Relaxed structures: amorphous SiO2/HfO2 with an oxide layer of 75% Ti and 25% Ba

Each slab has the added oxide between SiO2 below and HfO2 above. Learned potentials melted, quenched and relaxed it. DFT then relaxed only its middle, for up to 12 steps.

A slab (Ba2Hf24O110Si24Ti6), relaxed in r2SCAN:
166
Lattice="10.5 0 0 0 10.5 0 0 0 29" pbc="T T F"
O 3.78 10.468 5.091
O 1.109 0.936 5.17
O 6.567 9.819 5.35
O 9.047 0.356 5.38
O 8.426 7.992 5.508
Si 2.573 0.771 5.85
Si 8.095 9.594 5.882
Si 10.237 1.318 6.005
O 10.096 2.97 6.015
O 6.473 6.124 6.006
Si 5.128 10.182 6.015
O 3.135 2.263 6.189
O 8.878 5.301 6.254
Si 7.968 6.648 6.364
O 5.051 3.951 6.534
O 5.435 1.147 6.697
O 4.681 8.892 6.9
Si 4.541 2.48 6.985
Si 9.962 4.317 6.977
Si 5.628 5.337 7.157
O 0.673 5.413 7.256
O 2.347 10.496 7.286
O 8.275 9.634 7.494
O 10.433 0.871 7.559
O 2.32 7.533 7.675
O 4.578 6.407 7.765
O 7.896 7.128 7.933
Si 3.906 7.888 7.914
O 10.276 7.886 8.138
Si 0.96 6.769 8.15
Si 1.273 0.52 8.39
O 9.624 3.639 8.424
O 6.603 4.826 8.356
Si 8.754 8.41 8.446
O 4.354 2.448 8.591
O 1.817 1.924 9.003
O 4.18 8.492 9.395
Si 3.101 2.672 9.638
O 1.12 6.303 9.694
O 1.078 10.07 9.695
Si 9.156 3.229 9.873
O 2.666 4.208 9.924
O 8.532 8.832 9.944
O 8.455 1.749 9.995
Si 6.663 4.877 9.975
O 8.127 4.358 10.357
O 6.565 6.415 10.479
Si 2.158 5.544 10.684
O 5.619 3.957 10.802
O 3.477 6.478 10.894
Si 3.892 8.034 10.924
O 3.577 2.037 11.048
O 10.309 3.227 11.016
Si 1.306 9.744 11.29
Si 7.903 1.239 11.442
O 6.305 1.15 11.476
Si 8.98 8.911 11.481
O 2.715 8.981 11.501
O 0.07 8.727 11.692
Ti 5.149 2.522 11.845
Si 6.574 7.155 11.902
O 5.241 8.139 11.879
O 8.563 10.374 11.984
O 1.469 5.408 12.14
O 8.032 7.838 12.23
O 1.234 0.525 12.263
Si 9.709 3.273 12.535
O 8.375 2.291 12.6
O 9.109 4.712 12.88
O 6.412 6.228 13.206
O 0.269 2.634 13.55
Si 1.405 1.447 13.613
O 5.329 2.868 13.592
O 2.853 2.103 13.782
Ti 1.508 5.998 13.895
O 2.995 7.08 13.964
Ti 8.362 5.631 14.275
Hf 4.939 7.071 14.554
O 2.222 4.651 14.679
O 10.048 6.307 14.673
O 5.778 8.926 14.93
O 1.128 0.606 14.973
Hf 3.84 3.416 14.964
Ba 7.395 1.516 15.244
O 7.869 4.122 15.234
O 4.863 5.201 15.251
O 7.107 6.468 15.616
O 3.978 0.155 16.17
Ti 6.492 4.842 16.403
O 4.334 7.585 16.488
Hf 2.168 0.817 16.639
O 2.8 2.82 16.608
O 5.425 3.172 16.599
Ti 5.135 9.27 16.574
O 8.975 10.423 16.637
Ba 9.186 7.298 17.094
O 7.804 4.867 17.82
O 6.536 9.039 17.856
O 1.2 10.012 17.866
O 8.075 2.029 18.015
O 5.382 5.431 18.028
O 0.238 1.987 18.059
O 0.06 5.184 18.071
O 2.905 5.423 18.128
Ti 9.37 0.397 18.223
Hf 3.926 3.677 18.224
O 4.01 9.238 18.404
O 3.35 1.43 18.545
Hf 9.377 3.626 18.516
Hf 4.045 7.103 18.473
O 9.34 9.044 18.904
Si 3.835 0.045 19.319
O 2.308 7.435 19.375
Hf 6.732 5.392 19.62
Hf 1.335 5.486 19.556
O 7.871 6.963 19.588
Hf 1.478 1.822 19.745
Hf 6.858 1.991 19.726
O 2.503 3.6 19.701
Hf 0.888 8.946 19.661
Hf 7.328 8.87 19.677
O 7.91 0.303 19.815
O 5.312 3.456 19.824
O 7.928 3.675 20.05
O 5.253 0.35 20.059
O 5.263 7.043 20.087
O 0.042 0.331 20.177
O 0.06 3.583 20.155
O 0.068 7.086 20.183
O 2.535 10.441 20.261
O 1.215 1.892 21.774
O 6.468 1.893 21.78
O 1.218 5.389 21.772
O 6.467 5.394 21.78
O 1.217 8.89 21.774
O 6.471 8.89 21.778
O 3.942 1.895 21.976
O 9.188 1.894 21.968
O 3.941 5.396 21.974
O 9.19 5.396 21.967
O 3.94 8.897 21.976
O 9.192 8.894 21.968
Hf 5.056 0.145 22.267
Hf 10.305 0.145 22.256
Hf 5.057 3.647 22.265
Hf 10.305 3.644 22.254
Hf 5.054 7.147 22.266
Hf 10.306 7.145 22.255
Hf 2.469 1.894 23.36
Hf 7.722 1.892 23.362
Hf 2.468 5.392 23.36
Hf 7.724 5.395 23.361
Hf 2.467 8.893 23.361
Hf 7.724 8.891 23.362
O 1.176 0.144 23.729
O 6.43 0.143 23.736
O 1.175 3.645 23.728
O 6.429 3.647 23.737
O 1.175 7.144 23.729
O 6.428 7.149 23.736
O 3.616 0.145 23.791
O 8.871 0.143 23.783
O 3.617 3.645 23.788
O 8.87 3.645 23.78
O 3.615 7.145 23.789
O 8.872 7.143 23.785

A slab (Ba2Hf24O110Si24Ti6), relaxed in r2SCAN:
166
Lattice="10.5 0 0 0 10.5 0 0 0 29" pbc="T T F"
O 0.8 4.905 5.237
O 2.121 7.28 5.221
O 3.674 9.359 5.526
O 4.831 1.484 5.63
O 0.813 2.128 5.582
O 10.127 7.461 5.592
O 3.021 3.514 5.697
Si 0.868 6.426 5.804
O 6.137 9.443 5.861
Si 1.425 3.586 5.985
O 0.05 10.174 5.995
Si 4.831 10.38 6.104
Si 3.241 7.932 6.192
Si 4.372 2.923 6.386
O 5.405 4.219 6.37
O 4.287 6.705 6.377
Si 9.913 8.779 6.545
O 6.742 6.724 6.613
Si 0.687 0.964 6.732
O 8.355 8.876 6.775
Si 6.857 8.357 6.857
Si 5.452 5.758 6.984
O 1.055 6.288 7.423
O 2.126 0.716 7.474
O 1.073 3.748 7.56
O 2.691 8.242 7.71
O 4.603 10.493 7.697
O 4.023 2.496 7.929
O 10.264 1.556 7.956
O 0.096 8.623 8.008
Si 3.498 0.993 8.327
Si 1.317 7.613 8.313
O 6.269 8.581 8.343
O 5.309 5.519 8.59
Si 0.381 2.865 8.715
O 9.634 3.743 9.215
O 7.736 5.375 9.814
O 3.25 0.803 9.908
O 1.381 7.317 9.883
Si 6.493 8.64 9.945
O 1.3 2.481 9.952
Si 6.15 5.707 9.962
O 8.075 8.833 10.24
Si 8.862 4.402 10.441
O 6.02 7.215 10.497
O 5.646 9.717 10.803
Si 2.306 1.668 10.924
O 0.037 9.298 10.98
O 5.482 4.858 11.149
O 8.686 0.638 11.306
O 8.106 3.278 11.302
Si 1.1 8.139 11.256
O 9.937 5.119 11.432
Si 8.987 9.533 11.368
O 3.224 2.823 11.604
O 6.201 1.581 11.659
Si 7.78 1.852 11.889
O 2.579 8.483 11.882
Si 5.585 0.141 12.13
O 1.585 0.851 12.102
O 0.685 7.141 12.477
O 2.036 4.994 12.594
O 0.317 2.99 12.695
Si 0.34 4.591 12.668
Si 5.447 5.397 12.694
O 4.13 0.325 12.804
O 4.38 6.635 12.819
Si 3.083 3.703 12.915
O 8.675 8.993 12.875
Ti 2.636 7.003 12.958
O 4.532 4.19 13.402
O 6.477 10.177 13.419
O 8.046 1.803 13.511
O 6.797 5.496 13.476
Ti 0.848 1.425 13.724
Ti 8.232 0.011 14.049
O 10.141 0.14 14.004
O 10.364 5.108 14.144
O 2.468 2.986 14.23
Ti 3.91 0.282 14.623
O 2.287 7.221 14.755
Ba 10.021 7.702 14.799
O 2.181 0.547 14.91
Ba 6.747 3.527 14.992
O 10.411 2.425 15.297
O 4.626 1.723 15.522
O 4.224 9.162 15.502
Ti 10.337 4.069 15.715
O 8.115 10.298 15.882
Hf 3.221 3.065 16.129
Ti 3.042 8.02 16.193
O 4.623 4.452 16.297
O 8.681 4.738 16.284
O 1.563 4.484 16.398
O 1.567 8.828 16.839
O 2.699 1.634 17.627
O 3.516 6.788 17.606
O 9.533 8.52 17.733
Hf 8.477 10.13 17.81
O 6.757 6.314 17.939
O 10.274 0.675 17.988
O 6.673 3.734 18.01
O 10.2 6.105 18.045
O 10.201 3.554 18.076
Hf 5.031 5.125 18.136
Hf 1.622 10.422 18.097
Hf 8.422 5.013 18.241
O 6.444 9.434 18.151
O 3.637 9.526 18.224
O 3.205 4.04 18.287
Hf 1.304 4.916 18.37
Si 5.075 10.041 18.784
O 5.071 1.121 19.17
O 8.178 1.229 19.17
Hf 10.148 7.635 19.43
Hf 10.144 2.154 19.485
Hf 3.122 2.451 19.515
Hf 6.798 7.627 19.532
Hf 3.215 7.692 19.471
Hf 6.697 2.512 19.568
O 1.615 6.498 19.631
O 4.926 6.558 19.725
O 1.508 1.182 19.809
O 8.446 6.458 19.806
O 1.406 9.021 19.754
O 1.395 3.663 20.004
O 4.959 3.67 19.982
O 8.429 3.674 19.981
O 8.43 9 19.971
O 5.028 9.058 20.096
O 3.195 2.562 21.636
O 6.692 2.564 21.638
O 10.194 2.559 21.64
O 3.194 7.81 21.652
O 6.692 7.812 21.652
O 10.193 7.808 21.651
O 3.194 5.088 21.837
O 6.699 5.088 21.842
O 10.196 5.086 21.838
O 3.195 10.336 21.839
O 6.697 10.337 21.842
O 10.195 10.331 21.844
Hf 1.445 3.974 22.122
Hf 4.945 3.976 22.122
Hf 8.447 3.974 22.125
Hf 1.446 9.222 22.135
Hf 4.945 9.224 22.135
Hf 8.444 9.222 22.137
Hf 3.196 1.313 23.221
Hf 6.695 1.312 23.223
Hf 10.196 1.308 23.224
Hf 3.195 6.555 23.231
Hf 6.697 6.557 23.233
Hf 10.197 6.554 23.231
O 1.448 2.603 23.593
O 4.941 2.604 23.593
O 8.441 2.601 23.595
O 1.445 7.85 23.607
O 4.944 7.85 23.607
O 8.44 7.848 23.609
O 1.446 0.164 23.654
O 4.945 0.165 23.652
O 8.445 0.163 23.657
O 1.444 5.408 23.653
O 4.945 5.409 23.651
O 8.45 5.408 23.656

A slab (Ba2Hf24O110Si24Ti6), relaxed in r2SCAN:
166
Lattice="10.5 0 0 0 10.5 0 0 0 29" pbc="T T F"
O 8.537 1.519 5.159
O 7.627 9.33 5.195
O 7.318 6.586 5.261
O 8.149 4.062 5.434
O 9.685 7.836 5.391
O 0.241 3.421 5.502
O 1.026 5.926 5.665
Si 9.214 2.897 5.818
O 5.529 4.662 5.806
Si 8.112 7.9 5.825
Si 7.677 0.293 5.89
Si 7.079 5.138 5.995
O 2.837 4.144 6.053
Si 0.442 7.311 6.244
O 6.146 0.677 6.323
Si 1.261 4.443 6.303
O 1.574 8.473 6.51
Si 4.309 4.074 6.732
O 4.557 2.524 7.044
O 8.451 0.153 7.308
O 9.367 2.627 7.416
O 7.882 7.853 7.446
Si 5.653 1.527 7.643
O 7.405 5.312 7.587
O 10.353 6.924 7.695
O 3.285 7.091 7.807
O 0.984 4.418 7.923
Si 2.449 8.462 7.893
Si 8.473 1.536 8.176
O 7.002 2.208 8.246
O 4.376 4.827 8.166
O 3.362 9.729 8.241
Si 7.291 6.694 8.435
O 5.745 7.101 8.584
Si 4.351 6.326 8.742
O 5.178 0.764 8.94
Si 0.153 7.382 9.243
O 1.451 8.338 9.177
Si 0.717 4.437 9.504
O 8.983 1.152 9.647
Si 4.054 10.358 9.586
O 7.846 6.47 9.922
O 0.363 5.948 9.96
O 10.11 3.409 10.102
O 9.594 8.222 10.156
O 2.987 0.817 10.339
O 2.052 4.031 10.331
O 3.924 6.243 10.263
O 4.839 9.371 10.613
Si 9.757 1.971 10.784
Si 8.431 7.495 11.05
O 0.535 1.07 11.216
O 7.286 8.512 11.615
Si 2.077 1.058 11.655
Si 4.125 6.136 11.844
Si 2.119 4.064 11.947
Si 5.913 9.477 11.889
O 8.866 2.19 12.101
O 9.16 6.599 12.203
O 5.693 6.096 12.252
O 6.342 0.429 12.377
O 2.319 2.506 12.41
O 3.525 4.71 12.387
O 3.213 7.282 12.443
O 0.848 4.862 12.574
O 2.646 0.026 12.756
O 6.729 3.433 13.239
Si 9.995 5.581 13.172
O 5.091 8.912 13.2
Si 8.279 2.921 13.403
Ti 3.08 8.819 13.408
O 9.027 4.354 13.57
Ti 6.389 5.254 13.697
O 1.303 8.341 13.766
Ba 4.748 1.785 13.853
O 7.458 6.423 14.537
O 10.317 6.356 14.563
O 8.408 2.029 14.744
O 4.996 5.086 14.829
Ba 7.082 9.279 14.925
Si 1.065 7.326 14.991
O 2.335 6.309 15.197
O 3.359 8.968 15.218
O 2.842 3.419 15.615
Ti 3.489 5.142 15.862
O 6.39 1.004 16.284
O 7.205 4.057 16.288
O 0.861 8.184 16.348
O 1.324 0.626 16.406
Ti 7.687 2.282 16.486
Hf 7.51 6.018 16.534
O 3.771 0.712 16.605
O 6.203 7.527 16.578
Ti 2.522 9.653 16.655
Ti 2.508 2.061 16.8
O 4.093 5.504 17.546
O 8.988 1.927 17.749
O 9.005 6.525 17.677
O 3.913 9.141 17.946
O 3.933 2.631 18.127
O 1.368 2.364 18.236
O 1.333 6.168 18.223
O 9.368 9.529 18.186
Hf 5.316 0.742 18.253
O 6.505 2.505 18.317
O 6.484 9.54 18.315
O 6.532 5.831 18.415
Hf 0.104 7.714 18.398
Hf 5.44 7.765 18.439
O 1.436 9.498 18.383
Hf 0.053 0.678 18.542
Hf 5.284 4.162 18.69
O 3.85 0.613 19.697
O 9.011 4.213 19.667
Hf 8.011 2.488 19.789
Hf 2.459 5.889 19.789
Hf 8.1 5.936 19.817
O 3.871 7.472 19.784
Hf 2.817 9.318 19.845
Hf 7.99 9.505 19.763
Hf 2.602 2.534 19.857
O 9.175 0.784 20.045
O 3.864 4.307 20.018
O 9.18 7.664 19.963
O 6.598 0.732 20.172
O 6.621 7.766 20.161
O 1.331 0.758 20.251
O 1.401 4.158 20.321
O 6.552 4.15 20.298
O 1.341 7.736 20.262
O 2.499 2.451 21.917
O 7.746 2.456 21.896
O 2.497 5.955 21.92
O 7.744 5.96 21.899
O 2.498 9.458 21.918
O 7.744 9.466 21.895
O 5.217 2.458 22.1
O 10.471 2.453 22.104
O 5.215 5.959 22.096
O 10.472 5.956 22.107
O 5.215 9.459 22.098
O 10.471 9.455 22.102
Hf 1.089 0.704 22.399
Hf 6.334 0.709 22.379
Hf 1.086 4.204 22.402
Hf 6.333 4.209 22.38
Hf 1.087 7.707 22.401
Hf 6.332 7.71 22.378
Hf 3.753 2.455 23.499
Hf 8.994 2.454 23.485
Hf 3.753 5.957 23.499
Hf 8.994 5.957 23.486
Hf 3.753 9.457 23.5
Hf 8.995 9.458 23.484
O 7.702 7.716 23.849
O 2.458 0.708 23.876
O 4.902 0.706 23.916
O 7.702 0.713 23.856
O 10.144 0.703 23.918
O 2.456 4.206 23.876
O 4.901 4.208 23.914
O 7.701 4.211 23.853
O 10.14 4.204 23.917
O 2.458 7.708 23.876
O 4.902 7.707 23.915
O 10.142 7.707 23.919

A slab (Ba2Hf24O110Si24Ti6), relaxed in r2SCAN:
166
Lattice="10.5 0 0 0 10.5 0 0 0 29" pbc="T T F"
O 0.289 7.352 5.196
O 8.168 8.371 5.195
O 5.524 9.154 5.326
O 7.539 0.433 5.355
O 8.546 5.795 5.404
O 2.95 8.216 5.401
O 7.878 3.098 5.73
Si 9.219 7.242 5.729
Si 7.068 9.426 5.796
O 3.415 0.221 6.057
O 9.895 1.526 6.123
O 10.325 4.081 6.101
Si 1.636 7.568 6.123
Si 4.06 9.236 6.056
Si 8.265 1.59 6.232
O 1.94 2.366 6.25
Si 8.732 4.411 6.223
Si 0.412 2.685 6.666
O 2.099 6.208 6.895
Si 2.875 1.327 7.101
O 9.375 7.399 7.347
O 1.203 8.597 7.312
O 7.112 9.356 7.428
O 4.313 8.902 7.607
O 4.19 2.051 7.746
O 7.849 1.303 7.81
O 8.316 4.594 7.767
Si 10.303 8.498 8.11
O 9.588 9.929 8.06
O 1.874 0.763 8.291
O 0.317 2.795 8.295
O 5.764 4.244 8.296
O 3.12 4.274 8.321
Si 2.657 5.803 8.37
Si 8.041 10.284 8.396
Si 4.426 3.384 8.649
O 3.954 6.67 8.826
Si 7.226 4.537 8.939
Si 4.322 8.213 9.072
Si 0.934 1.657 9.259
O 1.471 5.941 9.447
O 0.009 8.145 9.645
O 7.433 5.982 9.666
O 5.774 8.269 9.761
O 7.655 10.246 9.96
O 10.472 0.682 10.183
O 4.451 3.035 10.206
O 7.545 3.513 10.164
O 3.289 8.829 10.183
Si 0.628 6.88 10.423
O 1.765 2.119 10.616
O 9.867 6.061 10.97
Si 8.274 6.24 11.028
O 5.948 1.257 11.253
Si 6.117 7.953 11.32
Si 7.011 0.093 11.411
Si 0.995 0.932 11.465
O 7.758 7.688 11.508
Si 4.935 2.475 11.636
O 1.496 7.496 11.622
Si 2.589 8.711 11.655
Si 7.468 3.736 11.791
O 5.186 6.822 11.93
O 1.864 10.15 11.9
O 6.143 9.39 12.094
O 7.843 5.242 12.204
O 5.975 3.531 12.329
O 8.619 2.837 12.416
O 8.218 0.302 12.513
O 3.775 2.235 12.681
O 0.202 1.295 12.804
O 3.396 8.435 13.007
Si 9.132 1.529 13.151
Ti 4.249 6.787 13.646
O 3.548 5.11 13.839
Ti 3.757 3.208 14.405
Ba 8.065 8.535 14.377
O 5.788 7.31 14.492
O 9.044 1.573 14.718
Ba 2.418 0.018 14.938
O 2.309 2.524 14.892
O 5.142 2.035 15.011
O 3.414 7.145 15.432
Ti 2.647 5.534 16.114
O 0.977 4.927 16.232
Ti 5.147 8.042 16.189
Ti 6.337 2.071 16.331
O 3.918 4.254 16.291
O 0.124 10.345 16.289
O 7.348 3.53 16.381
O 4.269 9.576 16.382
Ti 9.424 1.178 16.521
O 6.943 8.549 16.523
O 7.576 0.661 16.601
O 9.745 2.678 17.635
O 5.467 2.482 17.91
O 4.933 7.557 17.906
O 2.555 5.594 18.049
O 2.139 8.227 18.101
O 9.364 8.235 18.052
O 2.252 0.25 18.199
O 2.269 3.03 18.175
Hf 0.606 4.226 18.188
O 9.234 5.353 18.151
Hf 7.611 9.474 18.234
O 9.279 0.247 18.311
Hf 7.573 4.239 18.27
O 5.822 5.175 18.269
Hf 4.044 4.05 18.442
O 5.731 10.309 18.436
Hf 0.519 9.437 18.47
Hf 3.845 9.4 18.504
O 7.573 2.696 19.534
O 7.329 7.922 19.526
Hf 9.235 6.834 19.599
Hf 5.749 1.382 19.702
Hf 2.248 1.643 19.693
Hf 5.667 6.705 19.678
Hf 2.244 6.879 19.689
Hf 9.33 1.641 19.762
O 0.46 2.799 19.888
O 0.588 5.466 19.931
O 4.074 2.69 19.957
O 0.47 7.995 19.972
O 0.52 0.219 20.135
O 3.948 0.216 20.15
O 3.976 5.405 20.115
O 7.535 5.473 20.131
O 3.956 8.008 20.054
O 7.54 0.214 20.153
O 2.252 1.345 21.798
O 5.749 1.341 21.797
O 9.252 1.339 21.797
O 2.245 6.593 21.793
O 5.752 6.59 21.795
O 9.254 6.59 21.795
O 2.25 4.066 21.988
O 5.752 4.065 21.988
O 9.252 4.062 21.984
O 2.252 9.318 21.989
O 5.751 9.315 21.987
O 9.252 9.314 21.986
Hf 0.5 5.184 22.277
Hf 4.001 5.182 22.276
Hf 7.503 5.181 22.277
Hf 0.502 10.434 22.28
Hf 4.002 10.435 22.281
Hf 7.502 10.432 22.279
Hf 2.251 2.599 23.381
Hf 5.751 2.597 23.38
Hf 9.251 2.598 23.379
Hf 2.25 7.847 23.377
Hf 5.751 7.847 23.377
Hf 9.252 7.846 23.378
O 7.501 1.306 23.749
O 3.997 6.557 23.744
O 7.503 6.556 23.747
O 0.501 1.307 23.752
O 4.002 1.307 23.753
O 0.499 3.748 23.806
O 4 3.749 23.806
O 7.503 3.748 23.807
O 0.501 6.556 23.751
O 0.5 8.998 23.807
O 4.002 8.997 23.806
O 7.5 8.997 23.806

A slab (Ba2Hf24O110Si24Ti6), relaxed in r2SCAN:
166
Lattice="10.5 0 0 0 10.5 0 0 0 29" pbc="T T F"
O 8.62 4.161 5.213
O 5.714 4.137 5.405
O 0.747 5.16 5.371
O 2.702 7.331 5.498
O 5.277 7.773 5.684
O 3.892 2.138 5.833
O 7.341 6.293 5.822
Si 7.195 4.681 5.883
Si 10.064 4.243 6.032
O 3.81 9.864 6.01
O 3.202 4.806 6.121
Si 2.022 5.938 6.087
Si 4.367 3.67 6.255
Si 3.845 8.242 6.252
O 0.061 2.708 6.381
Si 6.628 7.547 6.538
O 7.486 8.92 6.471
O 9.301 0.423 6.651
Si 3.911 0.792 6.791
Si 8.727 9.537 7.302
O 7.202 4.192 7.421
O 9.757 8.275 7.384
Si 9.943 1.676 7.506
O 9.688 4.899 7.484
O 1.394 6.51 7.47
O 2.667 0.768 7.801
O 5.21 1.019 7.787
O 4.679 3.568 7.845
O 3.847 7.892 7.856
O 6.277 7.185 8.105
Si 0.535 7.675 8.191
Si 8.517 4.153 8.341
O 1.433 8.998 8.434
O 8.979 2.593 8.457
O 0.371 0.977 8.637
Si 1.675 0.043 8.838
Si 5.148 2.332 8.773
O 8.257 10.079 8.752
Si 4.896 7.31 8.963
O 6.476 2.678 9.601
O 0.067 7.029 9.628
O 4.321 6.066 9.832
O 8.293 4.446 9.883
O 4.116 2.081 9.998
O 5.129 8.479 10.052
Si 8.33 0.035 10.329
O 2.251 0.068 10.281
Si 7.705 3.065 10.583
O 8.452 1.613 10.772
O 9.691 9.872 10.939
O 6.927 10.08 11.015
O 2.011 6.191 11.165
Si 0.413 6.542 11.163
Si 3.551 5.723 11.257
Si 5.57 9.277 11.372
Si 4.07 2.605 11.535
O 3.616 4.135 11.493
Si 2.741 0.18 11.779
O 9.99 5.379 11.8
O 4.259 10.128 11.847
O 7.538 3.631 12.079
O 0.173 7.812 12.162
O 2.872 1.73 12.254
Si 0.027 9.398 12.257
O 5.35 2.289 12.467
O 4.301 6.333 12.551
O 1.514 10 12.57
O 5.878 8.344 12.65
Ti 9.199 4.553 13.338
Ti 7.022 2.263 13.42
Si 4.788 7.522 13.549
O 9.693 9.969 13.52
O 7.273 0.471 13.806
O 3.495 8.368 14.009
O 8.721 2.853 14.055
O 0.148 4.635 14.368
O 0.977 1.646 14.469
Si 8.406 10.077 14.511
O 8.107 5.277 14.682
Ba 3.927 1.814 15.023
O 6.323 2.852 14.974
O 5.5 7.14 14.96
O 7.925 8.599 14.953
O 0.784 8.736 15.163
Ti 0.613 0.135 15.373
Hf 0.616 3.195 15.72
O 9.153 0.231 15.807
O 2.512 3.847 15.824
Ti 7.754 3.808 15.803
Hf 2.621 8.347 15.777
O 2.404 10.453 15.939
Ti 6.465 8.328 16.065
O 1.931 6.513 16.231
Ba 9.792 6.744 16.229
O 5.518 9.834 16.228
O 9.274 3.4 16.563
O 0.567 1.35 17.03
Ti 2.549 5.09 17.25
O 6.879 7.058 17.37
O 7.047 4.237 17.486
O 0.83 4.377 17.584
O 7.476 1.523 17.732
O 3.369 8.976 17.652
O 7.573 9.465 17.718
O 3.999 1.214 17.82
O 4.177 4.033 17.756
O 3.912 6.471 17.788
O 0.4 9.461 17.79
Hf 9.207 0.35 17.977
Hf 2.184 0.23 18.059
Hf 5.859 0.354 18.11
Hf 5.624 5.562 18.207
O 9.207 7.193 18.924
O 9.447 1.891 19.226
Hf 7.551 3.042 19.227
O 2.008 1.859 19.267
Hf 3.89 2.818 19.317
Hf 0.454 3.334 19.324
O 1.887 7.019 19.295
Hf 3.668 7.906 19.321
Hf 7.437 8.146 19.271
Hf 0.336 8.218 19.401
O 5.766 1.899 19.506
O 5.663 7.056 19.6
O 5.735 9.611 19.657
O 2.303 4.299 19.759
O 9.174 4.323 19.765
O 5.836 4.375 19.799
O 2.208 9.595 19.794
O 9.138 9.675 19.761
O 0.454 3.204 21.407
O 3.953 3.209 21.404
O 7.461 3.203 21.407
O 0.457 8.453 21.415
O 3.956 8.457 21.412
O 7.465 8.452 21.416
O 0.453 0.481 21.61
O 3.954 0.483 21.604
O 7.457 0.479 21.609
O 0.456 5.731 21.608
O 3.957 5.735 21.6
O 7.458 5.732 21.604
Hf 2.206 4.621 21.888
Hf 5.706 4.622 21.888
Hf 9.207 4.618 21.892
Hf 2.203 9.869 21.897
Hf 5.705 9.87 21.896
Hf 9.207 9.867 21.901
Hf 0.454 1.958 22.995
Hf 3.954 1.958 22.989
Hf 7.455 1.956 22.993
Hf 0.457 7.204 22.999
Hf 3.958 7.205 22.994
Hf 7.46 7.203 22.998
O 2.205 0.813 23.419
O 5.703 0.812 23.417
O 9.203 0.81 23.423
O 2.203 3.253 23.363
O 5.703 3.252 23.359
O 9.204 3.252 23.368
O 2.21 6.058 23.416
O 5.707 6.059 23.415
O 9.206 6.057 23.42
O 2.205 8.501 23.371
O 5.708 8.501 23.368
O 9.21 8.499 23.377
